Relaxed structures from a DFT study of these cases:
- an O vacancy with added N near the interface of amorphous Al2O3 on amorphous InGaZnO4
- an O vacancy near the interface of amorphous Al2O3 on amorphous InGaZnO4

They can include metastable forms and reference structures, such as a clean host or a free molecule. Learned potentials proposed many of the starting structures, and made any amorphous part.

A periodic cell (Al52Ga20In20NO157Zn20, charge +2, net moment 1 μB), relaxed in r2SCAN:
270
Lattice="11 0 0 0 11 0 0 0 25.6374" pbc="T T T"
O 7.679 9.563 0.186
O 0.364 9.987 0.172
Ga 8.368 3.813 0.307
In 2.607 4.018 0.463
Zn 3.599 0.622 0.734
O 5.787 7.295 0.68
Zn 7.095 0.321 0.818
In 3.68 7.623 1.02
O 1.552 7.79 1.049
Ga 5.734 5.363 1.107
O 9.044 5.379 1.081
In 9.513 9.155 1.058
O 5.869 3.31 1.231
O 3.885 5.49 1.208
In 0.053 6.214 1.215
O 3.127 2.302 1.645
O 9.114 2.704 1.606
Zn 0.015 2.965 1.641
O 3.412 9.874 1.586
O 0.436 1.029 1.726
Zn 1.529 9.732 1.825
O 1 4.518 2.163
O 5.869 0.347 2.391
O 8.794 10.694 2.4
O 9.676 7.605 2.533
Ga 5.83 2.18 2.622
O 6.423 5.617 2.873
Zn 8.487 5.872 2.942
Ga 10.378 0.368 3.066
O 4.338 7.749 3.069
Ga 2.858 2.092 3.439
O 0.407 9.778 3.447
Zn 8.886 2.938 3.512
In 4.293 9.924 3.512
O 1.057 6.766 3.623
O 7.202 2.148 3.849
O 4.609 2.732 3.917
Zn 5.011 4.754 4.003
Ga 1.361 4.922 3.97
Ga 10.751 8.035 3.982
O 2.897 0.404 4.105
O 9.382 4.617 4.248
Zn 2.887 7.171 4.214
In 7.39 10.98 4.159
In 6.055 7.38 4.309
O 1.631 3.057 4.353
O 10.12 1.513 4.471
O 6.042 9.442 4.489
O 3.218 5.245 4.559
O 7.951 6.949 5.007
Zn 1.606 10.246 5.016
O 2.952 8.873 5.104
O 8.8 10.095 5.448
Ga 5.712 2.475 5.538
O 6.179 4.281 5.536
Zn 0.131 3.007 5.656
O 10.678 8.171 5.777
O 0.865 4.969 5.882
O 6.578 0.938 5.956
In 8.292 5.035 5.956
O 5.061 6.87 6.123
In 2.793 4.114 6.405
In 9.78 0.59 6.469
O 4.13 2.385 6.603
In 8.676 8.287 6.607
Zn 0.284 6.57 6.75
O 0.833 10.789 6.717
In 3.86 8.327 6.926
O 9.72 2.667 7.005
Zn 2.714 0.978 7.11
O 1.488 2.576 7.163
O 4.119 10.438 7.302
Zn 5.656 5.436 7.364
O 9.407 6.339 7.39
O 1.743 7.71 7.603
In 6.328 10.857 7.681
O 7.425 4.456 7.776
O 7.041 8.858 7.818
Ga 0.805 9.32 7.869
O 8.428 0.438 8.11
O 4.004 4.56 8.062
In 8.064 2.567 8.477
Ga 4.396 2.74 8.558
O 10.105 9.058 8.595
O 6.058 1.9 8.65
In 0.234 3.064 8.788
Zn 8.516 5.533 9.012
O 4.173 8.357 9.041
O 3.287 1.208 9.129
Ga 3.845 10.257 9.206
O 5.929 6.14 9.257
O 1.929 9.787 9.338
O 10.905 1.146 9.562
O 9.412 3.814 9.613
Zn 2.243 7.634 9.573
In 6.281 8.174 9.66
O 5.647 10.434 9.833
O 1.698 3.899 9.982
In 9.326 10.908 9.954
Zn 1.595 0.518 10.129
Ga 9.981 7.892 10.101
O 8.315 7.063 10.22
Ga 4.662 5.292 10.268
O 4.536 3.421 10.382
O 0.492 6.937 10.384
Zn 6.077 1.31 10.582
O 8.035 1.481 10.569
O 3.184 6.413 10.746
Ga 2.865 2.97 11.149
O 9.768 9.358 11.275
In 9.197 2.838 11.621
In 1.247 5.349 11.588
O 2.158 1.377 11.718
Zn 7.503 6.215 11.924
O 5.862 8.487 11.919
O 3.353 9.349 11.87
O 5.415 5.915 11.982
Ga 4.201 7.511 11.959
O 10.932 3.734 12.154
O 5.196 1.264 12.285
O 8.078 4.457 12.366
Zn 4.979 10.35 12.375
O 2.808 4.181 12.507
O 10.107 1.137 12.768
Ga 9.767 8.844 13.047
Ga 0.937 1.248 13.069
O 8.265 7.676 13.166
Zn 4.309 4.901 13.331
Ga 2.236 9.061 13.331
O 3.217 7.295 13.491
O 0.509 8.185 13.451
Ga 6.662 8.396 13.712
Ga 5.868 2.069 13.761
O 0.705 5.51 13.751
O 7.714 2.172 13.862
Al 0.015 3.931 13.903
O 1.444 10.694 13.918
Al 7.814 4.012 14.044
O 6.248 10.155 14.037
O 5.835 3.911 14.126
O 0.982 2.539 14.358
O 9.416 9.873 14.506
In 9.277 1.008 14.746
Al 0.628 6.913 14.717
O 9.493 3.8 14.825
O 7.491 5.496 15.025
O 5.662 7.545 15.119
O 3.013 9.15 15.155
O 4.07 5.594 15.312
Al 3.644 7.417 15.282
O 5.289 1.376 15.418
Al 5.789 5.316 15.631
O 10.152 7.172 15.632
Al 6.213 10.87 15.645
Al 1.818 10.365 15.65
O 1.958 6.707 15.844
O 3.017 3.276 15.89
Al 9.707 8.919 15.969
Al 1.327 2.422 16.133
Al 2.455 4.943 16.093
Al 8.592 6.407 16.095
O 7.857 0.202 16.238
O 8.09 8.167 16.327
O 2.162 0.897 16.357
O 10.463 1.781 16.416
O 0.664 4.159 16.446
O 0.324 9.624 16.396
Al 4.506 2.601 16.497
Al 9.811 3.489 16.68
O 5.683 3.92 16.816
Al 6.368 8.033 16.81
O 5.516 9.702 16.764
O 8.065 2.749 17.206
O 8.916 5.046 17.218
O 3.973 7.603 17.246
O 6.625 6.217 17.286
Al 7.234 4.248 17.611
Al 7.95 1.11 17.749
Al 4.093 9.283 17.682
O 2.604 10.069 17.752
O 2.582 5.116 17.865
O 4.169 1.793 18.018
Al 0.859 9.508 18.102
Al 2.532 0.924 18.227
O 1.459 2.421 18.182
Al 2.64 6.818 18.18
Al 1.112 4.228 18.485
O 1.287 7.863 18.539
O 6.449 0.599 18.558
O 10.223 3.381 18.578
O 6.609 8.342 18.617
O 10.136 9.023 18.663
O 9.238 0.723 18.923
Al 10.838 1.722 18.868
O 0.093 5.647 18.906
O 0.793 0.091 18.97
Al 7.178 6.671 19.048
Al 9.43 4.942 19.21
O 8.895 6.73 19.235
Al 10.614 7.332 19.225
O 7.388 4.667 19.338
Al 6.302 10.023 19.383
Al 5.014 1.453 19.55
O 4.575 9.349 19.469
O 3.404 6.711 19.826
Al 9.487 10.184 19.797
O 3.287 0.716 20.032
O 1.869 4.211 20.3
O 5.968 6.41 20.345
Al 4.77 7.689 20.327
N 7.797 9.717 20.412
O 5.909 2.766 20.48
O 0.435 1.828 20.613
Al 1.015 0.101 20.83
Al 6.123 4.618 20.789
O 5.667 0.239 20.86
O 9.711 4.685 20.974
Al 2.924 5.458 20.976
O 10.877 7.402 20.992
O 2.061 9.565 20.955
Al 3.803 10.249 21.062
O 10.41 10.339 21.237
O 7.23 8.877 21.331
Al 1.339 3.008 21.476
O 4.364 4.586 21.639
Al 6.66 1.647 21.737
Al 1.315 8.135 21.735
Al 0.025 5.715 21.785
O 4.298 8.55 21.784
O 1.849 6.41 22.026
O 8.25 2.405 22.21
O 7.131 4.862 22.325
Al 8.811 4.193 22.408
O 2.709 2.43 22.502
O 1.081 0.328 22.634
O 0.555 4.067 22.624
O 3.918 10.911 22.845
Al 4.171 3.324 22.892
Al 7.491 9.522 22.969
Al 10.609 10.283 23.032
O 7.19 0.27 23.064
O 5.544 2.158 23.096
O 9.859 5.928 23.155
O 0.681 8.756 23.299
O 9.154 9.163 23.324
Al 2.523 0.855 23.353
Al 4.354 8.135 23.481
O 5.098 6.606 23.623
Al 5.44 0.235 23.704
Al 6.6 5.825 23.727
Al 8.665 1.74 23.843
Al 9.436 7.457 23.861
O 5.854 9.275 23.937
O 10.025 0.644 24.218
O 9.331 3.575 24.157
O 7.664 7.237 24.16
Al 0.112 4.061 24.311
O 4.156 3.522 24.646
O 3.033 8.334 24.629
O 2.208 0.675 25.023
Al 1.184 8.462 25.004
Al 5.747 2.716 25.137
O 6.726 4.688 25.12
O 7.519 2.058 25.19
O 1.056 5.252 25.193
O 5.27 0.878 25.335
O 0.609 2.697 25.336
O 10.365 7.675 25.339
Al 6.684 8.265 25.254
Al 0.487 0.861 25.51

A periodic cell (Al52Ga20In20NO157Zn20, charge +1, net moment 2 μB), relaxed in r2SCAN:
270
Lattice="11 0 0 0 11 0 0 0 25.6374" pbc="T T T"
O 7.569 9.484 0.225
O 0.27 9.912 0.237
Ga 8.298 3.757 0.322
In 2.567 3.951 0.512
Zn 6.952 0.258 0.692
Zn 3.535 0.546 0.688
O 5.702 7.188 0.677
Ga 5.687 5.301 1.088
O 8.968 5.33 1.109
In 3.571 7.514 1.086
O 1.386 7.72 1.143
In 9.406 9.084 1.053
O 5.837 3.227 1.185
In 10.948 6.141 1.184
O 3.833 5.387 1.335
O 9.079 2.662 1.615
Zn 10.985 2.885 1.642
O 3.332 9.819 1.604
O 0.4 0.96 1.741
O 3.067 2.202 1.658
Zn 1.453 9.645 1.845
O 0.925 4.463 2.197
O 5.822 0.285 2.364
O 9.63 7.549 2.547
O 8.78 10.605 2.457
Ga 5.789 2.119 2.583
O 6.384 5.552 2.879
Zn 8.44 5.815 2.964
Ga 10.353 0.303 3.086
O 4.28 7.7 3.098
Ga 2.829 2.025 3.454
Zn 8.846 2.882 3.513
O 0.386 9.731 3.506
In 4.258 9.879 3.497
O 1.024 6.71 3.722
O 7.151 2.098 3.835
O 4.582 2.685 3.9
Zn 4.964 4.697 3.974
Ga 1.318 4.867 3.991
Ga 10.717 7.987 3.985
In 7.356 10.917 4.12
O 2.902 0.364 4.183
O 9.349 4.551 4.271
Zn 2.848 7.12 4.266
In 6.019 7.319 4.29
O 1.627 3.004 4.4
O 10.1 1.47 4.489
O 6.007 9.384 4.481
O 3.187 5.192 4.584
O 7.914 6.887 5.005
Zn 1.585 10.197 5.042
O 2.93 8.83 5.133
Ga 5.703 2.427 5.504
O 6.147 4.239 5.544
O 8.747 10.051 5.463
Zn 0.119 2.957 5.692
O 10.637 8.13 5.793
O 6.573 0.896 5.942
O 0.836 4.908 5.922
In 8.264 4.983 5.97
O 5.048 6.823 6.127
In 2.782 4.062 6.405
In 9.746 0.543 6.459
O 4.128 2.343 6.603
In 8.639 8.227 6.579
Zn 0.26 6.531 6.748
O 0.807 10.757 6.741
In 3.858 8.286 6.927
Zn 2.721 0.936 7.1
O 9.722 2.621 7.05
O 1.491 2.547 7.234
Zn 5.638 5.375 7.346
O 4.122 10.392 7.309
O 9.377 6.294 7.407
O 1.721 7.676 7.618
In 6.327 10.807 7.651
O 7.418 4.4 7.796
O 7.032 8.809 7.798
Ga 0.793 9.288 7.89
O 8.418 0.399 8.118
O 3.985 4.516 8.079
In 8.061 2.522 8.508
Ga 4.39 2.698 8.562
O 6.05 1.86 8.658
O 10.11 9.045 8.661
In 0.202 3.044 8.828
Zn 8.499 5.493 9.038
O 4.176 8.304 9.041
O 3.311 1.159 9.125
O 5.949 6.105 9.238
Ga 3.851 10.204 9.213
O 1.935 9.764 9.346
O 10.909 1.133 9.618
Zn 2.255 7.613 9.573
In 6.299 8.139 9.644
O 9.377 3.758 9.7
O 5.671 10.357 9.801
In 9.349 10.858 9.942
Zn 1.628 0.525 10.104
O 1.591 3.885 10.133
O 8.322 7.05 10.243
Ga 9.987 7.889 10.173
Ga 4.692 5.271 10.268
O 4.511 3.411 10.395
O 0.507 6.937 10.403
Zn 6.069 1.21 10.543
O 8.021 1.397 10.581
O 3.212 6.391 10.749
Ga 2.876 3.008 11.222
O 9.757 9.359 11.336
In 1.302 5.421 11.641
O 2.173 1.397 11.701
In 9.089 2.72 11.738
O 3.409 9.33 11.806
O 5.465 5.895 11.969
Zn 7.539 6.28 11.97
Ga 4.263 7.49 11.951
O 5.927 8.462 11.964
O 5.206 1.199 12.238
O 10.788 3.77 12.343
O 8.234 4.552 12.418
Zn 5.019 10.299 12.393
O 2.824 4.23 12.581
O 10.158 1.084 12.769
Ga 0.983 1.198 13.065
Ga 9.81 8.932 13.14
O 8.328 7.73 13.237
Ga 2.318 9.077 13.301
Zn 4.39 4.893 13.404
O 0.567 8.265 13.416
O 3.281 7.305 13.473
O 0.522 5.627 13.623
Ga 5.948 2.017 13.665
O 7.817 2.167 13.703
Ga 6.722 8.43 13.777
O 1.585 10.713 13.905
O 5.923 3.831 13.958
Al 7.781 4.058 14.067
O 6.281 10.186 14.059
Al 0.069 4.028 14.2
O 1.008 2.528 14.284
Al 0.647 6.993 14.665
O 9.529 9.917 14.651
In 9.323 1.039 14.793
O 9.423 3.778 14.887
O 7.49 5.582 15.027
O 3.186 9.213 15.063
O 5.751 7.595 15.214
O 4.161 5.678 15.324
Al 3.686 7.489 15.298
O 5.344 1.45 15.359
Al 2.027 10.415 15.642
O 2.011 6.76 15.704
O 10.233 7.227 15.665
Al 6.199 10.922 15.665
O 3.096 3.391 15.813
Al 5.856 5.685 15.819
O 0.701 4.274 16.015
Al 1.432 2.514 16.058
Al 2.498 5.044 16.068
Al 8.655 6.488 16.067
O 7.834 0.317 16.221
Al 9.871 8.968 16.167
O 2.273 0.995 16.283
O 0.556 9.633 16.333
O 10.554 1.869 16.444
Al 4.614 2.749 16.405
O 8.193 8.238 16.36
Al 9.771 3.528 16.703
O 5.769 4.085 16.747
O 5.549 9.742 16.787
Al 6.523 8.204 16.927
O 8.928 5.125 17.201
O 8.073 2.795 17.264
O 3.98 7.646 17.284
O 6.665 6.369 17.361
Al 7.276 4.319 17.638
O 2.778 10.165 17.666
Al 7.897 1.135 17.789
O 2.533 5.2 17.841
O 4.295 1.951 17.928
Al 4.222 9.287 17.852
O 1.546 2.578 18.035
Al 1.051 9.571 18.043
Al 2.652 1.057 18.13
Al 2.763 6.859 18.338
O 10.202 9.064 18.403
O 10.328 3.496 18.495
O 6.456 0.558 18.628
Al 10.906 1.778 18.647
Al 1.173 4.296 18.646
O 1.407 7.941 18.556
O 9.345 0.794 18.74
O 6.706 8.478 18.708
O 0.887 0.184 18.806
O 0.126 5.734 18.855
Al 9.461 5.045 19.207
Al 7.209 6.78 19.154
Al 10.72 7.419 19.236
O 7.477 4.741 19.342
O 8.954 6.843 19.304
Al 5.106 1.538 19.48
O 4.552 9.346 19.641
Al 9.551 10.246 19.584
Al 6.346 9.998 19.752
O 3.327 0.894 19.884
O 3.469 6.728 19.951
O 1.879 4.239 20.347
O 0.469 1.908 20.431
O 5.954 6.38 20.351
O 5.984 2.81 20.465
N 8.005 10.091 20.469
Al 1.01 0.194 20.707
Al 6.154 4.626 20.808
Al 4.852 7.752 20.759
O 2.095 9.753 20.846
O 5.556 0.363 20.876
O 9.776 4.715 20.935
O 0.123 7.477 20.966
O 10.498 10.33 21.036
Al 3.769 10.485 20.956
Al 2.949 5.472 21.071
Al 1.293 2.995 21.485
O 6.201 8.742 21.504
O 4.376 4.577 21.65
Al 6.584 1.666 21.843
Al 0.052 5.794 21.809
Al 1.671 8.173 21.771
O 3.616 8.223 22.018
O 1.817 6.277 22.16
Al 7.574 9.613 22.186
O 8.261 2.339 22.255
O 7.194 4.859 22.312
Al 8.881 4.202 22.394
O 1.002 0.472 22.52
O 2.689 2.462 22.509
O 0.42 3.97 22.64
Al 10.608 10.234 22.849
O 3.867 10.936 22.767
Al 4.134 3.382 22.939
O 6.96 0.109 23.024
O 9.067 9.087 23.024
O 5.604 2.416 23.143
O 9.782 5.952 23.081
Al 2.464 0.857 23.313
O 0.769 8.853 23.269
O 5.025 6.425 23.629
Al 4.145 7.896 23.649
Al 6.585 5.757 23.725
Al 9.278 7.465 23.779
Al 5.334 10.825 23.773
Al 8.708 1.732 23.881
O 10.003 0.538 24.175
O 9.31 3.551 24.212
O 7.58 7.166 24.21
Al 0.099 3.936 24.34
O 5.352 9.118 24.268
O 4.051 3.481 24.704
O 2.824 8.042 24.774
O 2.14 0.532 24.97
Al 5.709 2.649 25.036
Al 1.041 8.393 25.015
O 6.695 4.607 25.113
O 5.188 0.817 25.25
O 7.502 1.955 25.19
O 0.991 5.15 25.227
O 10.271 7.655 25.241
Al 6.554 8.22 25.219
O 0.579 2.575 25.351
Al 0.433 0.742 25.502

A periodic cell (Al52Ga20In20NO157Zn20, charge -1), relaxed in r2SCAN:
270
Lattice="11 0 0 0 11 0 0 0 25.6374" pbc="T T T"
O 7.568 9.459 0.249
O 0.274 9.891 0.246
Ga 8.309 3.728 0.309
In 2.58 3.928 0.478
Zn 6.909 0.227 0.652
Zn 3.531 0.524 0.662
O 5.73 7.168 0.726
Ga 5.696 5.276 1.081
O 8.972 5.305 1.11
In 3.583 7.492 1.075
O 1.386 7.695 1.146
In 9.41 9.066 1.053
O 5.828 3.204 1.177
In 10.947 6.12 1.155
O 3.838 5.362 1.319
O 3.064 2.182 1.64
O 9.088 2.645 1.62
Zn 10.996 2.868 1.634
O 3.339 9.801 1.596
O 0.402 0.942 1.739
Zn 1.463 9.616 1.841
O 0.923 4.455 2.189
O 5.83 0.261 2.358
O 9.641 7.521 2.547
O 8.81 10.56 2.496
Ga 5.808 2.093 2.573
O 6.395 5.52 2.884
Zn 8.451 5.787 2.96
Ga 10.379 0.282 3.099
O 4.285 7.681 3.097
Ga 2.841 2.004 3.436
Zn 8.858 2.856 3.516
O 0.413 9.707 3.512
In 4.278 9.863 3.482
O 1.054 6.701 3.735
O 7.164 2.067 3.832
O 4.596 2.656 3.891
Zn 4.986 4.665 3.981
Ga 1.336 4.856 3.975
Ga 10.733 7.964 3.978
In 7.383 10.894 4.134
O 2.91 0.342 4.164
O 9.349 4.529 4.276
Zn 2.873 7.105 4.289
In 6.028 7.296 4.287
O 1.638 2.988 4.375
O 10.112 1.445 4.504
O 6.029 9.361 4.46
O 3.205 5.169 4.57
O 7.919 6.876 5.02
Zn 1.607 10.173 5.049
O 2.963 8.819 5.146
Ga 5.712 2.396 5.507
O 6.167 4.204 5.546
O 8.756 10.051 5.513
Zn 0.115 2.938 5.667
O 10.643 8.107 5.782
O 6.581 0.866 5.948
O 0.845 4.89 5.907
In 8.27 4.969 5.978
O 5.054 6.809 6.129
In 2.787 4.024 6.381
In 9.765 0.533 6.514
O 4.137 2.308 6.592
In 8.656 8.218 6.605
Zn 0.283 6.52 6.743
O 0.823 10.73 6.741
In 3.884 8.281 6.949
O 9.709 2.622 7.036
Zn 2.734 0.913 7.108
O 1.485 2.507 7.185
O 4.141 10.384 7.324
Zn 5.641 5.378 7.377
O 9.399 6.285 7.401
O 1.734 7.669 7.623
In 6.353 10.81 7.684
O 7.421 4.425 7.814
O 7.028 8.794 7.808
Ga 0.801 9.28 7.914
O 3.988 4.496 8.027
O 8.428 0.405 8.175
In 8.079 2.548 8.534
Ga 4.4 2.705 8.56
O 6.066 1.873 8.655
O 10.111 9.043 8.654
In 0.237 3.046 8.806
Zn 8.532 5.514 9.045
O 3.322 1.159 9.12
O 4.191 8.312 9.057
Ga 3.868 10.206 9.235
O 5.925 6.104 9.267
O 1.947 9.755 9.356
O 10.938 1.105 9.527
Zn 2.248 7.583 9.585
O 9.435 3.807 9.657
In 6.305 8.137 9.672
O 5.694 10.382 9.816
O 1.679 3.91 10.009
In 9.351 10.933 10.04
Zn 1.64 0.517 10.109
O 8.315 7.068 10.244
Ga 9.982 7.912 10.178
Ga 4.696 5.28 10.344
O 4.527 3.416 10.384
O 0.482 6.925 10.392
Zn 6.099 1.258 10.564
O 8.052 1.517 10.6
O 3.206 6.402 10.763
Ga 2.865 3.019 11.192
O 9.746 9.372 11.348
In 1.189 5.331 11.617
O 2.17 1.408 11.685
In 9.188 2.848 11.747
O 3.404 9.358 11.803
O 5.442 5.923 12.015
Zn 7.537 6.294 11.995
Ga 4.238 7.505 11.967
O 5.915 8.479 11.967
O 5.214 1.216 12.243
O 10.959 3.675 12.272
O 8.117 4.54 12.389
Zn 5.01 10.32 12.408
O 2.831 4.244 12.536
O 10.113 1.039 12.747
Ga 0.933 1.267 13.029
O 8.32 7.761 13.241
Ga 9.808 8.97 13.174
Ga 2.301 9.112 13.301
Zn 4.348 4.898 13.434
O 0.556 8.29 13.42
O 3.265 7.351 13.492
O 0.557 5.641 13.642
Ga 5.933 2.034 13.688
O 7.79 2.181 13.748
Ga 6.709 8.446 13.786
O 1.568 10.759 13.874
O 5.876 3.841 14.005
Al 0.073 4.007 14.072
Al 7.755 4.064 14.05
O 6.263 10.201 14.068
O 1.003 2.515 14.321
Al 0.643 7.007 14.666
O 9.521 9.934 14.691
In 9.312 1.059 14.793
O 9.436 3.81 14.829
O 7.474 5.593 15.018
O 3.168 9.252 15.065
O 5.735 7.608 15.211
O 4.135 5.705 15.334
Al 3.663 7.522 15.316
O 5.308 1.455 15.372
Al 2 10.455 15.611
O 1.993 6.795 15.73
O 10.23 7.26 15.666
Al 6.183 10.941 15.681
O 3.077 3.42 15.811
Al 5.836 5.686 15.812
O 0.674 4.284 16.044
Al 8.654 6.508 16.037
Al 1.416 2.529 16.069
Al 2.455 5.066 16.076
O 7.819 0.337 16.218
Al 9.864 8.993 16.227
O 2.27 1.009 16.295
O 8.173 8.245 16.347
O 0.562 9.657 16.334
O 10.546 1.891 16.438
Al 4.591 2.772 16.407
Al 9.816 3.582 16.655
O 5.755 4.099 16.755
O 5.535 9.748 16.786
Al 6.505 8.206 16.916
O 8.085 2.831 17.223
O 8.935 5.158 17.177
O 3.967 7.667 17.295
O 6.648 6.374 17.355
Al 7.283 4.345 17.615
O 2.796 10.179 17.708
Al 7.904 1.179 17.773
O 2.518 5.223 17.848
O 4.261 1.997 17.937
Al 4.235 9.296 17.891
O 1.535 2.597 18.035
Al 1.046 9.602 18.045
Al 2.634 1.067 18.138
Al 2.746 6.882 18.349
O 10.168 9.108 18.387
O 10.324 3.524 18.485
O 6.421 0.62 18.57
Al 10.892 1.791 18.626
Al 1.155 4.312 18.641
O 1.387 7.97 18.565
O 9.359 0.809 18.686
O 6.688 8.495 18.686
O 0.908 0.216 18.788
O 0.121 5.762 18.872
Al 7.199 6.811 19.145
Al 9.456 5.064 19.196
Al 10.696 7.458 19.238
O 7.482 4.754 19.325
O 8.944 6.859 19.296
Al 5.09 1.579 19.473
Al 9.435 10.287 19.639
O 4.6 9.356 19.68
Al 6.42 10.083 19.685
O 3.303 0.933 19.889
O 3.465 6.739 19.956
O 1.878 4.231 20.341
O 0.446 1.902 20.424
O 5.959 6.394 20.353
O 6.006 2.82 20.455
N 7.949 10.258 20.529
Al 1.009 0.184 20.68
Al 6.172 4.631 20.797
Al 4.87 7.775 20.815
O 2.128 9.762 20.848
O 5.51 0.393 20.86
O 9.76 4.727 20.928
Al 3.792 10.526 20.937
O 0.118 7.484 20.97
O 10.535 10.27 20.996
Al 2.944 5.474 21.067
Al 1.287 2.981 21.47
O 4.38 4.582 21.648
Al 6.637 1.593 21.798
Al 0.035 5.798 21.791
Al 1.677 8.168 21.766
O 6.118 8.668 21.755
O 3.565 8.152 22.047
Al 7.569 9.596 22.112
O 1.788 6.241 22.156
O 8.278 2.342 22.258
O 7.203 4.86 22.313
Al 8.888 4.176 22.392
O 0.982 0.464 22.506
O 2.688 2.445 22.497
O 0.382 3.924 22.627
Al 10.592 10.204 22.807
O 3.865 10.912 22.77
Al 4.157 3.346 22.901
O 9.066 9.072 23.015
O 6.969 0.1 23.065
O 5.634 2.394 23.111
O 9.787 5.941 23.088
Al 2.453 0.831 23.291
O 0.773 8.847 23.268
Al 6.593 5.748 23.73
O 5.028 6.412 23.715
Al 4.157 7.891 23.658
Al 9.273 7.461 23.769
Al 5.34 10.788 23.76
Al 8.677 1.675 23.865
O 9.998 0.514 24.18
O 9.306 3.53 24.229
O 7.591 7.141 24.246
Al 0.092 3.904 24.329
O 5.3 9.118 24.376
O 4.061 3.454 24.674
O 2.818 8.011 24.78
O 2.131 0.507 24.954
Al 5.717 2.629 25.006
Al 1.042 8.378 25.006
O 6.703 4.582 25.112
O 5.181 0.806 25.235
O 7.501 1.933 25.198
O 0.994 5.118 25.211
O 10.274 7.64 25.237
Al 6.548 8.195 25.231
O 0.586 2.553 25.349
Al 0.423 0.718 25.485
